Relaxed structures from a DFT study of Pd on Si's site next to interstitial H in Si (Fd-3m)

They can include metastable forms and reference structures, such as a clean host or a free molecule. Learned potentials proposed many of the starting structures, and made any amorphous part.

A periodic cell (HPdSi215, charge +1), relaxed in HSE06:
217
Lattice="16.3327 0 0 0 0 16.3327 0 -16.3327 0" pbc="T T T"
H 15.798 -1.876 0.514
Si 0.643 -15.66 0.58
Si 6.125 -15.656 0.675
Si 11.607 -15.664 0.659
Si 3.393 -12.937 0.673
Si 8.858 -12.942 0.676
Si 14.288 -12.915 0.667
Si 0.683 -10.204 0.677
Si 6.125 -10.217 0.679
Si 11.564 -10.21 0.679
Si 3.406 -7.489 0.684
Si 8.843 -7.487 0.685
Si 14.287 -7.497 0.688
Si 0.662 -4.78 0.707
Si 6.123 -4.758 0.682
Si 11.575 -4.773 0.701
Si 3.395 -2.04 0.679
Si 8.853 -2.042 0.68
Si 14.261 -2.275 0.914
Si 4.747 -14.306 2.029
Si 10.232 -14.305 2.029
Si 15.627 -14.313 2.001
Si 2.04 -11.573 2.031
Si 7.485 -11.586 2.035
Si 12.926 -11.566 2.039
Si 4.768 -8.854 2.041
Si 10.194 -8.861 2.043
Si 15.654 -8.853 2.045
Si 2.047 -6.135 2.05
Si 7.481 -6.125 2.043
Si 4.758 -3.403 2.042
Si 10.207 -3.406 2.045
Si 1.976 -0.704 1.994
Si 7.487 -0.683 2.038
Si 12.92 -6.157 2.061
Si 12.949 -0.673 2.065
Si 15.634 -3.59 2.228
Si 3.364 -15.665 3.373
Si 8.859 -15.66 3.391
Si 14.307 -15.653 3.418
Si 0.684 -12.949 3.377
Si 6.117 -12.945 3.393
Si 11.572 -12.934 3.397
Si 3.406 -10.217 3.399
Si 8.836 -10.222 3.402
Si 14.29 -10.213 3.402
Si 0.682 -7.498 3.41
Si 6.124 -7.49 3.404
Si 11.551 -7.509 3.412
Si 3.404 -4.767 3.406
Si 8.844 -4.768 3.407
Si 0.662 -2.068 3.419
Si 11.575 -2.063 3.412
Si 6.123 -2.043 3.397
Si 14.25 -4.894 3.533
Si 7.489 -14.3 4.749
Si 15.649 -11.584 4.748
Si 4.745 -0.688 4.743
Si 2.034 -14.3 4.753
Si 12.93 -14.29 4.764
Si 4.767 -11.577 4.757
Si 10.205 -11.578 4.76
Si 2.048 -8.856 4.762
Si 7.484 -8.852 4.764
Si 12.927 -8.86 4.77
Si 15.664 -6.199 4.837
Si 4.764 -6.128 4.767
Si 10.202 -6.131 4.77
Si 2.047 -3.411 4.773
Si 7.481 -3.404 4.764
Si 12.92 -3.422 4.796
Si 10.211 -0.686 4.764
Si 15.654 -0.692 4.778
Si 0.682 -15.655 6.127
Si 6.119 -15.657 6.105
Si 11.57 -15.655 6.122
Si 3.403 -12.935 6.113
Si 8.841 -12.936 6.118
Si 14.292 -12.932 6.122
Si 0.681 -10.217 6.116
Si 6.122 -10.211 6.123
Si 11.562 -10.217 6.125
Si 3.402 -7.488 6.127
Si 8.841 -7.491 6.129
Si 0.682 -4.771 6.137
Si 6.124 -4.766 6.128
Si 11.551 -4.773 6.148
Si 3.406 -2.046 6.128
Si 8.843 -2.046 6.125
Si 14.287 -2.049 6.136
Si 14.281 -7.528 6.167
Si 4.771 -14.292 7.471
Si 10.205 -14.293 7.479
Si 15.654 -14.29 7.482
Si 2.047 -11.569 7.474
Si 7.487 -11.569 7.481
Si 12.93 -11.571 7.483
Si 15.657 -8.865 7.504
Si 4.764 -8.847 7.485
Si 10.207 -8.849 7.487
Si 2.048 -6.124 7.495
Si 7.484 -6.125 7.491
Si 12.927 -6.132 7.499
Si 4.768 -3.402 7.493
Si 10.194 -3.404 7.5
Si 15.654 -3.406 7.492
Si 2.048 -0.68 7.484
Si 7.48 -0.68 7.482
Si 12.926 -0.681 7.487
Si 8.848 -15.652 8.844
Si 3.415 -15.649 8.835
Si 14.29 -15.649 8.84
Si 0.684 -12.922 8.834
Si 6.127 -12.929 8.84
Si 11.563 -12.93 8.839
Si 3.402 -10.204 8.843
Si 8.845 -10.207 8.846
Si 14.286 -10.208 8.846
Si 0.683 -2.038 8.843
Si 11.564 -2.04 8.848
Si 0.681 -7.477 8.856
Si 6.122 -7.484 8.85
Si 11.562 -7.486 8.856
Si 3.406 -4.761 8.856
Si 8.836 -4.764 8.861
Si 14.29 -4.763 8.851
Si 6.125 -2.04 8.856
Si 2.061 -14.275 10.182
Si 7.489 -14.288 10.202
Si 12.93 -14.284 10.196
Si 4.77 -11.562 10.2
Si 10.209 -11.567 10.205
Si 15.662 -11.548 10.187
Si 2.047 -8.836 10.208
Si 7.487 -8.842 10.208
Si 12.93 -8.844 10.21
Si 4.767 -6.118 10.216
Si 10.205 -6.121 10.217
Si 15.649 -6.109 10.223
Si 2.04 -3.393 10.212
Si 7.485 -3.397 10.225
Si 12.926 -3.401 10.205
Si 4.762 -0.672 10.213
Si 10.213 -0.678 10.214
Si 15.656 -0.672 10.196
Si 0.69 -15.625 11.529
Si 14.28 -12.884 11.522
Si 6.133 -15.649 11.567
Si 11.581 -15.64 11.572
Si 3.411 -12.921 11.56
Si 8.848 -12.927 11.566
Si 0.684 -10.195 11.561
Si 6.127 -10.201 11.567
Si 11.563 -10.2 11.568
Si 3.403 -7.474 11.574
Si 8.841 -7.479 11.575
Si 14.292 -7.484 11.571
Si 6.117 -4.754 11.584
Si 11.572 -4.759 11.573
Si 0.684 -4.738 11.588
Si 3.393 -2.034 11.576
Si 8.858 -2.038 11.581
Si 14.288 -2.029 11.554
Si 15.687 -14.201 12.84
Si 4.776 -14.28 12.919
Si 10.211 -14.289 12.928
Si 7.489 -11.564 12.927
Si 12.93 -11.558 12.923
Si 2.061 -11.543 12.914
Si 4.771 -8.833 12.93
Si 10.205 -8.84 12.932
Si 15.654 -8.843 12.929
Si 2.034 -6.114 12.939
Si 7.489 -6.111 12.939
Si 12.93 -6.125 12.929
Si 4.747 -3.39 12.945
Si 10.232 -3.39 12.944
Si 7.49 -0.678 12.933
Si 12.972 -0.66 12.938
Si 2.027 -0.635 12.923
Si 15.627 -3.362 12.951
Si 14.403 -15.555 14.194
Si 8.856 -15.653 14.292
Si 3.417 -15.639 14.278
Si 0.691 -12.89 14.263
Si 6.133 -12.928 14.288
Si 11.581 -12.933 14.279
Si 3.415 -10.196 14.288
Si 8.848 -10.205 14.291
Si 14.29 -10.201 14.287
Si 0.682 -7.488 14.294
Si 6.119 -7.466 14.295
Si 11.57 -7.483 14.294
Si 8.859 -4.752 14.298
Si 14.307 -4.779 14.292
Si 3.364 -4.734 14.303
Si 6.125 -2.037 14.294
Si 11.607 -2.021 14.303
Si 0.643 -1.942 14.299
Si 2.027 -14.284 15.606
Si 7.49 -14.295 15.65
Si 12.972 -14.299 15.632
Si 4.762 -11.574 15.644
Si 10.213 -11.575 15.649
Si 15.656 -11.558 15.643
Si 12.949 -3.426 15.645
Si 4.758 -0.678 15.649
Si 2.048 -8.846 15.652
Si 7.48 -8.843 15.652
Si 12.926 -8.849 15.653
Si 4.745 -6.105 15.659
Si 10.211 -6.125 15.657
Si 15.654 -6.139 15.663
Si 1.976 -3.355 15.675
Si 7.487 -3.399 15.654
Si 10.22 -0.683 15.654
Pd 15.399 -0.713 15.684

A periodic cell (HPdSi215, charge -1), relaxed in HSE06:
217
Lattice="16.3327 0 0 0 0 16.3327 0 -16.3327 0" pbc="T T T"
Si 0.859 -15.67 0.628
Si 6.135 -15.65 0.679
Si 11.599 -15.677 0.669
Si 14.316 -12.983 0.653
Si 3.453 -12.894 0.677
Si 8.862 -12.937 0.676
Si 0.684 -10.217 0.673
Si 6.142 -10.196 0.681
Si 11.585 -10.228 0.674
Si 3.396 -7.48 0.681
Si 8.843 -7.505 0.682
Si 14.293 -7.487 0.678
Si 6.128 -4.767 0.682
Si 11.536 -4.802 0.681
Si 0.655 -4.734 0.693
Si 14.22 -2.14 0.702
Si 3.412 -2.029 0.696
Si 8.852 -2.048 0.678
H 16.046 -1.284 0.892
Si 15.702 -14.361 1.976
Si 4.781 -14.286 2.043
Si 10.229 -14.309 2.024
Si 2.052 -11.573 2.035
Si 7.499 -11.571 2.035
Si 12.955 -11.604 2.017
Si 10.216 -8.867 2.035
Si 15.656 -8.853 2.034
Si 4.763 -8.844 2.038
Si 2.032 -6.111 2.033
Si 7.486 -6.136 2.041
Si 12.922 -6.141 2.045
Si 4.77 -3.405 2.04
Si 10.202 -3.417 2.045
Si 7.493 -0.684 2.039
Si 15.581 -3.451 2.084
Si 12.917 -0.727 2.05
Si 2.109 -0.649 2.085
Si 8.861 -15.659 3.395
Si 14.31 -15.679 3.364
Si 3.457 -15.647 3.443
Si 0.69 -12.962 3.371
Si 6.141 -12.929 3.401
Si 11.583 -12.944 3.389
Si 3.405 -10.209 3.401
Si 8.855 -10.216 3.401
Si 14.3 -10.228 3.387
Si 0.681 -7.487 3.397
Si 6.122 -7.488 3.405
Si 11.569 -7.505 3.401
Si 3.401 -4.762 3.399
Si 8.843 -4.774 3.406
Si 14.279 -4.82 3.449
Si 11.552 -2.058 3.42
Si 0.671 -2.043 3.371
Si 6.132 -2.044 3.404
Si 12.953 -14.31 4.736
Si 15.667 -11.587 4.744
Si 2.032 -3.397 4.748
Si 2.055 -14.292 4.763
Si 7.501 -14.296 4.758
Si 4.771 -11.57 4.759
Si 10.221 -11.581 4.754
Si 7.49 -8.851 4.761
Si 12.938 -8.867 4.756
Si 2.045 -8.844 4.759
Si 15.652 -6.159 4.791
Si 4.76 -6.124 4.764
Si 10.21 -6.136 4.762
Si 7.485 -3.41 4.767
Si 12.923 -3.42 4.773
Si 4.795 -0.684 4.788
Si 10.2 -0.693 4.774
Si 15.659 -0.69 4.752
Si 0.685 -15.656 6.115
Si 6.147 -15.652 6.134
Si 11.582 -15.659 6.109
Si 3.408 -12.925 6.124
Si 8.858 -12.934 6.119
Si 14.299 -12.94 6.108
Si 0.684 -10.21 6.116
Si 6.128 -10.209 6.124
Si 11.574 -10.217 6.119
Si 3.401 -7.483 6.128
Si 8.847 -7.49 6.125
Si 14.291 -7.514 6.138
Si 0.682 -4.766 6.121
Si 6.119 -4.764 6.129
Si 11.564 -4.775 6.134
Si 3.401 -2.044 6.119
Si 8.838 -2.047 6.135
Si 14.294 -2.048 6.117
Si 4.773 -14.289 7.48
Si 10.221 -14.297 7.474
Si 15.658 -14.293 7.477
Si 2.048 -11.56 7.482
Si 7.493 -11.571 7.481
Si 12.94 -11.576 7.475
Si 10.212 -8.853 7.482
Si 15.658 -8.855 7.497
Si 4.766 -8.844 7.485
Si 2.041 -6.119 7.491
Si 7.484 -6.126 7.487
Si 12.931 -6.139 7.487
Si 4.755 -3.402 7.49
Si 10.203 -3.411 7.49
Si 15.654 -3.406 7.483
Si 2.044 -0.681 7.481
Si 7.485 -0.684 7.496
Si 12.935 -0.685 7.479
Si 8.852 -15.653 8.834
Si 14.295 -15.653 8.839
Si 3.409 -15.649 8.837
Si 0.685 -12.924 8.835
Si 6.13 -12.926 8.845
Si 11.577 -12.933 8.837
Si 8.85 -10.21 8.845
Si 14.295 -10.214 8.845
Si 14.291 -4.77 8.842
Si 0.679 -2.039 8.844
Si 11.569 -2.045 8.84
Si 3.403 -10.198 8.85
Si 0.678 -7.472 8.86
Si 6.123 -7.483 8.85
Si 11.568 -7.493 8.851
Si 3.394 -4.757 8.859
Si 8.84 -4.766 8.855
Si 6.115 -2.04 8.853
Si 2.052 -14.282 10.19
Si 7.498 -14.289 10.199
Si 12.933 -14.292 10.2
Si 4.768 -11.562 10.206
Si 10.217 -11.571 10.202
Si 15.657 -11.567 10.202
Si 12.935 -8.852 10.209
Si 2.041 -8.835 10.215
Si 7.488 -8.845 10.207
Si 4.759 -6.12 10.213
Si 10.206 -6.128 10.211
Si 15.653 -6.101 10.231
Si 2.033 -3.389 10.223
Si 7.474 -3.403 10.213
Si 12.93 -3.41 10.198
Si 4.759 -0.674 10.214
Si 10.197 -0.685 10.19
Si 15.654 -0.677 10.206
Si 11.547 -15.653 11.538
Si 0.689 -15.631 11.547
Si 6.139 -15.648 11.56
Si 3.409 -12.926 11.563
Si 8.854 -12.927 11.566
Si 14.301 -12.93 11.556
Si 0.684 -10.207 11.568
Si 6.124 -10.199 11.571
Si 11.575 -10.214 11.571
Si 3.392 -7.465 11.58
Si 8.844 -7.486 11.573
Si 14.292 -7.484 11.571
Si 6.11 -4.758 11.58
Si 11.57 -4.765 11.567
Si 0.66 -4.711 11.613
Si 3.389 -2.023 11.583
Si 8.845 -2.045 11.565
Si 14.274 -2.037 11.556
Si 4.787 -14.28 12.916
Si 10.213 -14.294 12.922
Si 15.638 -14.306 12.912
Si 2.04 -11.575 12.929
Si 7.495 -11.56 12.924
Si 12.938 -11.582 12.927
Si 4.756 -8.837 12.931
Si 10.216 -8.847 12.928
Si 15.655 -8.847 12.931
Si 2.027 -6.096 12.945
Si 7.477 -6.123 12.932
Si 12.939 -6.117 12.932
Si 4.746 -3.39 12.942
Si 10.206 -3.406 12.929
Si 7.49 -0.681 12.928
Si 12.896 -0.673 12.887
Si 2.031 -0.641 12.94
Si 15.641 -3.308 12.994
Si 14.355 -15.774 14.211
Si 8.855 -15.656 14.288
Si 3.432 -15.629 14.279
Si 0.686 -12.954 14.281
Si 11.603 -12.969 14.291
Si 6.14 -12.92 14.287
Si 3.403 -10.207 14.289
Si 8.86 -10.21 14.291
Si 14.299 -10.219 14.289
Si 0.675 -7.477 14.296
Si 6.109 -7.472 14.296
Si 11.576 -7.486 14.291
Si 8.846 -4.77 14.29
Si 3.353 -4.708 14.317
Si 14.285 -4.742 14.299
Si 6.127 -2.038 14.293
Si 11.573 -2.048 14.282
Si 0.6 -1.838 14.365
Si 12.996 -14.377 15.609
Si 7.495 -14.291 15.647
Si 2.119 -14.241 15.646
Si 10.23 -11.589 15.641
Si 15.663 -11.588 15.642
Si 4.795 -11.543 15.648
Si 12.938 -8.854 15.648
Si 2.04 -8.845 15.649
Si 7.486 -8.843 15.647
Si 10.215 -0.69 15.647
Si 10.189 -6.151 15.653
Si 4.738 -6.098 15.654
Si 15.648 -6.111 15.655
Si 7.487 -3.406 15.651
Si 12.876 -3.444 15.665
Si 1.967 -3.304 15.668
Si 4.769 -0.674 15.652
Pd 15.568 -0.602 15.843

A periodic cell (HPdSi215, net moment 1 μB), relaxed in HSE06:
217
Lattice="16.3327 0 0 0 0 16.3327 0 -16.3327 0" pbc="T T T"
Si 6.121 -15.656 0.675
Si 11.615 -15.671 0.657
Si 0.69 -15.62 0.658
Si 3.411 -12.92 0.676
Si 8.86 -12.945 0.675
Si 14.302 -12.941 0.669
Si 0.684 -10.21 0.677
Si 6.135 -10.209 0.679
Si 11.568 -10.217 0.676
Si 3.404 -7.488 0.683
Si 8.844 -7.487 0.681
Si 14.288 -7.497 0.682
Si 0.661 -4.771 0.7
Si 6.117 -4.757 0.679
Si 11.575 -4.773 0.684
Si 3.373 -2.028 0.68
Si 8.854 -2.043 0.676
H 15.859 -1.618 0.717
Si 14.289 -2.237 0.84
Si 4.756 -14.298 2.037
Si 10.237 -14.31 2.023
Si 15.664 -14.286 2.039
Si 2.046 -11.568 2.039
Si 7.491 -11.583 2.035
Si 12.935 -11.58 2.029
Si 10.198 -8.862 2.038
Si 15.653 -8.854 2.041
Si 4.77 -8.849 2.04
Si 2.043 -6.13 2.043
Si 7.48 -6.123 2.038
Si 4.747 -3.396 2.032
Si 10.212 -3.407 2.037
Si 2.014 -0.665 2.036
Si 7.487 -0.684 2.034
Si 12.92 -6.151 2.051
Si 12.962 -0.688 2.05
Si 15.629 -3.555 2.192
Si 3.396 -15.659 3.404
Si 8.861 -15.66 3.388
Si 14.313 -15.652 3.406
Si 0.688 -12.924 3.407
Si 6.125 -12.94 3.395
Si 11.576 -12.938 3.394
Si 3.409 -10.21 3.401
Si 8.842 -10.22 3.401
Si 14.291 -10.218 3.397
Si 0.681 -7.496 3.405
Si 6.126 -7.486 3.403
Si 11.555 -7.506 3.404
Si 3.401 -4.765 3.402
Si 8.846 -4.766 3.399
Si 0.671 -2.058 3.41
Si 11.58 -2.058 3.403
Si 6.119 -2.042 3.393
Si 14.258 -4.874 3.506
Si 2.044 -14.292 4.764
Si 7.495 -14.299 4.75
Si 12.935 -14.296 4.758
Si 4.769 -11.575 4.759
Si 10.209 -11.579 4.757
Si 15.654 -11.567 4.765
Si 2.047 -8.851 4.763
Si 7.485 -8.852 4.762
Si 12.928 -8.861 4.761
Si 15.66 -6.187 4.822
Si 4.763 -6.125 4.764
Si 10.202 -6.132 4.762
Si 2.045 -3.407 4.769
Si 7.48 -3.404 4.756
Si 12.92 -3.422 4.787
Si 4.764 -0.683 4.761
Si 10.212 -0.689 4.759
Si 15.655 -0.69 4.772
Si 0.684 -15.654 6.125
Si 6.13 -15.655 6.115
Si 11.57 -15.656 6.118
Si 3.407 -12.931 6.123
Si 8.846 -12.935 6.117
Si 14.293 -12.932 6.12
Si 0.683 -10.206 6.125
Si 6.124 -10.21 6.124
Si 11.565 -10.217 6.121
Si 3.402 -7.485 6.126
Si 8.842 -7.491 6.126
Si 0.682 -4.77 6.132
Si 6.124 -4.764 6.125
Si 11.551 -4.774 6.138
Si 3.408 -2.045 6.127
Si 8.84 -2.046 6.12
Si 14.288 -2.049 6.13
Si 14.283 -7.526 6.155
Si 4.774 -14.292 7.478
Si 10.205 -14.296 7.478
Si 15.653 -14.292 7.481
Si 2.047 -11.566 7.48
Si 7.488 -11.571 7.482
Si 12.929 -11.573 7.481
Si 10.207 -8.851 7.484
Si 15.655 -8.861 7.503
Si 4.763 -8.847 7.486
Si 2.045 -6.124 7.494
Si 7.482 -6.127 7.487
Si 12.924 -6.137 7.489
Si 4.766 -3.403 7.492
Si 10.19 -3.408 7.49
Si 15.652 -3.408 7.487
Si 2.047 -0.682 7.484
Si 7.479 -0.683 7.485
Si 12.925 -0.684 7.483
Si 3.413 -15.651 8.837
Si 8.841 -15.654 8.84
Si 14.288 -15.652 8.837
Si 0.683 -12.925 8.835
Si 6.128 -12.929 8.845
Si 11.564 -12.932 8.837
Si 3.402 -10.204 8.848
Si 8.845 -10.21 8.846
Si 14.287 -10.211 8.845
Si 6.12 -7.485 8.85
Si 14.286 -4.771 8.842
Si 0.681 -2.041 8.841
Si 11.557 -2.045 8.839
Si 0.68 -7.483 8.852
Si 11.562 -7.49 8.853
Si 3.403 -4.76 8.855
Si 8.833 -4.765 8.857
Si 6.119 -2.04 8.859
Si 2.056 -14.281 10.185
Si 7.486 -14.292 10.207
Si 12.927 -14.288 10.195
Si 4.767 -11.565 10.206
Si 10.207 -11.572 10.205
Si 15.658 -11.555 10.19
Si 12.927 -8.852 10.208
Si 2.043 -8.838 10.212
Si 7.485 -8.846 10.207
Si 4.762 -6.12 10.215
Si 10.201 -6.126 10.213
Si 15.646 -6.122 10.211
Si 2.036 -3.396 10.212
Si 7.479 -3.401 10.223
Si 12.919 -3.41 10.191
Si 4.752 -0.677 10.22
Si 10.199 -0.683 10.199
Si 15.651 -0.678 10.195
Si 11.562 -15.651 11.549
Si 0.686 -15.63 11.533
Si 14.284 -12.899 11.53
Si 14.276 -2.044 11.539
Si 6.125 -15.652 11.571
Si 3.406 -12.927 11.564
Si 8.849 -12.932 11.569
Si 0.682 -10.203 11.565
Si 6.125 -10.204 11.57
Si 11.563 -10.209 11.57
Si 3.399 -7.475 11.577
Si 8.838 -7.483 11.574
Si 14.289 -7.49 11.567
Si 0.674 -4.755 11.57
Si 6.109 -4.755 11.584
Si 11.568 -4.764 11.568
Si 3.372 -2.029 11.589
Si 8.852 -2.042 11.577
Si 4.761 -14.292 12.928
Si 10.214 -14.296 12.925
Si 15.672 -14.231 12.857
Si 2.051 -11.558 12.923
Si 7.485 -11.57 12.928
Si 12.931 -11.569 12.924
Si 4.766 -8.836 12.931
Si 10.202 -8.847 12.93
Si 15.652 -8.848 12.93
Si 2.029 -6.112 12.937
Si 7.483 -6.114 12.936
Si 12.925 -6.132 12.925
Si 4.737 -3.39 12.945
Si 10.228 -3.394 12.94
Si 15.627 -3.387 12.919
Si 1.99 -0.653 12.945
Si 7.486 -0.681 12.934
Si 12.945 -0.662 12.898
Si 14.399 -15.65 14.167
Si 8.856 -15.657 14.291
Si 3.39 -15.644 14.289
Si 11.599 -12.957 14.286
Si 0.688 -12.916 14.275
Si 6.127 -12.933 14.29
Si 3.411 -10.203 14.289
Si 8.849 -10.214 14.291
Si 14.291 -10.21 14.288
Si 0.68 -7.489 14.293
Si 6.113 -7.467 14.296
Si 11.566 -7.489 14.291
Si 8.854 -4.756 14.294
Si 14.3 -4.781 14.279
Si 3.345 -4.72 14.31
Si 6.117 -2.037 14.295
Si 11.608 -2.025 14.29
Si 0.543 -1.946 14.295
Si 2.044 -14.269 15.645
Si 7.489 -14.298 15.649
Si 13.005 -14.341 15.618
Si 4.774 -11.563 15.65
Si 10.222 -11.588 15.644
Si 15.657 -11.569 15.645
Si 12.927 -8.853 15.65
Si 7.484 -8.841 15.649
Si 12.951 -3.425 15.64
Si 10.225 -0.687 15.649
Si 2.045 -8.848 15.651
Si 4.736 -6.099 15.654
Si 10.208 -6.128 15.654
Si 15.65 -6.135 15.657
Si 7.484 -3.4 15.651
Si 1.942 -3.33 15.66
Si 4.748 -0.678 15.651
Pd 15.463 -0.66 15.744

A periodic cell (HPdSi215, charge -1), relaxed in HSE06:
217
Lattice="16.3327 0 0 0 0 16.3327 0 -16.3327 0" pbc="T T T"
Si 14.305 -2.221 0.629
Si 6.122 -15.655 0.679
Si 11.618 -15.678 0.654
Si 0.774 -15.581 0.704
Si 14.312 -12.96 0.67
Si 3.436 -12.898 0.682
Si 8.862 -12.947 0.675
Si 0.682 -10.214 0.679
Si 6.14 -10.205 0.683
Si 11.572 -10.224 0.677
Si 3.402 -7.49 0.683
Si 8.83 -7.503 0.682
Si 14.285 -7.497 0.68
Si 0.664 -4.774 0.697
Si 6.114 -4.758 0.682
Si 11.528 -4.814 0.678
Si 3.369 -2.017 0.694
Si 8.852 -2.046 0.674
H 16.25 -1.073 0.895
Si 4.775 -14.284 2.046
Si 10.239 -14.317 2.018
Si 2.051 -11.564 2.046
Si 7.501 -11.578 2.036
Si 12.943 -11.591 2.025
Si 10.206 -8.861 2.036
Si 15.652 -8.855 2.04
Si 4.77 -8.848 2.042
Si 2.04 -6.132 2.041
Si 7.479 -6.125 2.039
Si 12.92 -6.143 2.044
Si 4.745 -3.393 2.033
Si 10.208 -3.414 2.036
Si 7.488 -0.686 2.035
Si 12.996 -0.731 1.977
Si 15.694 -14.278 2.052
Si 15.616 -3.471 2.087
Si 2.086 -0.61 2.085
Si 8.863 -15.662 3.388
Si 14.314 -15.672 3.365
Si 0.692 -12.914 3.421
Si 6.14 -12.931 3.402
Si 11.578 -12.945 3.39
Si 3.409 -10.205 3.407
Si 8.851 -10.217 3.402
Si 14.293 -10.223 3.396
Si 0.679 -7.494 3.405
Si 6.123 -7.484 3.406
Si 11.563 -7.503 3.402
Si 3.397 -4.763 3.4
Si 8.843 -4.767 3.402
Si 14.282 -4.819 3.444
Si 11.597 -2.052 3.372
Si 0.678 -2.033 3.372
Si 6.121 -2.043 3.398
Si 3.454 -15.641 3.45
Si 12.945 -14.315 4.737
Si 2.031 -3.394 4.749
Si 10.222 -0.697 4.745
Si 2.055 -14.285 4.775
Si 7.501 -14.3 4.756
Si 4.771 -11.572 4.763
Si 10.215 -11.582 4.755
Si 15.66 -11.561 4.775
Si 7.486 -8.851 4.761
Si 12.93 -8.863 4.759
Si 2.044 -8.847 4.768
Si 15.652 -6.157 4.79
Si 4.758 -6.122 4.765
Si 10.204 -6.133 4.76
Si 7.479 -3.407 4.76
Si 12.927 -3.417 4.764
Si 4.794 -0.681 4.792
Si 15.657 -0.688 4.753
Si 0.683 -15.655 6.118
Si 6.149 -15.653 6.138
Si 11.574 -15.661 6.109
Si 3.41 -12.926 6.135
Si 8.852 -12.936 6.12
Si 14.293 -12.943 6.11
Si 0.682 -10.2 6.136
Si 6.125 -10.209 6.126
Si 11.569 -10.22 6.12
Si 3.399 -7.481 6.13
Si 8.843 -7.49 6.125
Si 14.286 -7.509 6.135
Si 0.678 -4.763 6.12
Si 6.118 -4.763 6.129
Si 11.559 -4.77 6.125
Si 3.4 -2.044 6.122
Si 8.845 -2.045 6.117
Si 14.29 -2.047 6.116
Si 4.774 -14.293 7.488
Si 10.211 -14.302 7.476
Si 15.653 -14.297 7.48
Si 2.045 -11.564 7.491
Si 7.488 -11.574 7.483
Si 12.931 -11.583 7.475
Si 10.206 -8.855 7.482
Si 4.76 -8.846 7.488
Si 15.651 -8.847 7.497
Si 2.037 -6.117 7.491
Si 7.479 -6.128 7.486
Si 12.923 -6.135 7.481
Si 4.754 -3.402 7.492
Si 10.195 -3.41 7.483
Si 15.648 -3.406 7.482
Si 2.04 -0.683 7.484
Si 7.489 -0.687 7.498
Si 12.928 -0.687 7.478
Si 3.404 -15.653 8.843
Si 8.849 -15.657 8.846
Si 14.288 -15.657 8.84
Si 0.68 -12.931 8.841
Si 11.567 -12.939 8.838
Si 8.844 -10.212 8.846
Si 14.287 -10.214 8.835
Si 11.561 -7.491 8.846
Si 14.284 -4.771 8.838
Si 0.673 -2.041 8.845
Si 11.558 -2.047 8.836
Si 6.128 -12.93 8.852
Si 3.4 -10.202 8.855
Si 0.675 -7.477 8.854
Si 6.117 -7.484 8.851
Si 3.392 -4.756 8.86
Si 8.832 -4.765 8.851
Si 6.106 -2.039 8.861
Si 2.044 -14.292 10.199
Si 7.486 -14.297 10.21
Si 12.927 -14.295 10.201
Si 4.763 -11.568 10.212
Si 10.206 -11.579 10.203
Si 15.652 -11.558 10.191
Si 12.923 -8.86 10.2
Si 2.038 -8.836 10.214
Si 7.48 -8.85 10.208
Si 4.754 -6.12 10.214
Si 10.196 -6.13 10.207
Si 15.641 -6.121 10.214
Si 2.024 -3.395 10.224
Si 7.47 -3.403 10.216
Si 12.916 -3.414 10.191
Si 4.735 -0.682 10.233
Si 10.202 -0.686 10.203
Si 15.645 -0.683 10.206
Si 14.288 -12.909 11.539
Si 14.265 -2.051 11.548
Si 6.119 -15.654 11.572
Si 11.564 -15.663 11.557
Si 0.672 -15.636 11.557
Si 3.4 -12.932 11.568
Si 8.849 -12.937 11.572
Si 0.68 -10.207 11.566
Si 6.121 -10.206 11.574
Si 11.561 -10.215 11.567
Si 3.392 -7.472 11.581
Si 8.833 -7.486 11.572
Si 14.283 -7.5 11.561
Si 0.658 -4.752 11.584
Si 6.1 -4.754 11.582
Si 11.56 -4.771 11.564
Si 3.345 -2.022 11.614
Si 8.841 -2.046 11.569
Si 4.751 -14.301 12.933
Si 10.216 -14.3 12.928
Si 15.641 -14.258 12.888
Si 2.04 -11.568 12.929
Si 7.481 -11.578 12.929
Si 12.928 -11.575 12.923
Si 10.195 -8.857 12.925
Si 15.648 -8.852 12.929
Si 4.758 -8.839 12.933
Si 2.024 -6.108 12.943
Si 7.471 -6.118 12.932
Si 12.915 -6.149 12.917
Si 4.73 -3.389 12.946
Si 10.21 -3.402 12.93
Si 15.608 -3.394 12.94
Si 7.481 -0.684 12.933
Si 12.941 -0.667 12.912
Si 1.942 -0.671 12.995
Si 14.41 -15.717 14.212
Si 8.853 -15.661 14.29
Si 3.377 -15.647 14.3
Si 11.603 -12.965 14.292
Si 0.682 -12.934 14.283
Si 6.121 -12.938 14.292
Si 3.405 -10.208 14.291
Si 8.845 -10.222 14.292
Si 14.29 -10.217 14.289
Si 0.673 -7.489 14.294
Si 6.107 -7.471 14.297
Si 11.555 -7.502 14.288
Si 8.842 -4.765 14.29
Si 14.264 -4.794 14.279
Si 3.343 -4.715 14.318
Si 6.111 -2.037 14.297
Si 11.589 -2.048 14.282
Si 0.471 -1.963 14.366
Si 13.012 -14.358 15.61
Si 7.488 -14.3 15.649
Si 10.224 -11.592 15.642
Si 15.657 -11.577 15.648
Si 12.925 -8.857 15.648
Si 7.478 -8.848 15.648
Si 10.177 -6.156 15.649
Si 12.876 -3.48 15.647
Si 10.223 -0.692 15.643
Si 2.078 -14.238 15.666
Si 4.786 -11.55 15.654
Si 2.04 -8.849 15.652
Si 4.733 -6.1 15.655
Si 15.642 -6.131 15.653
Si 7.479 -3.402 15.65
Si 1.938 -3.329 15.669
Si 4.745 -0.678 15.656
Pd 15.57 -0.597 15.844
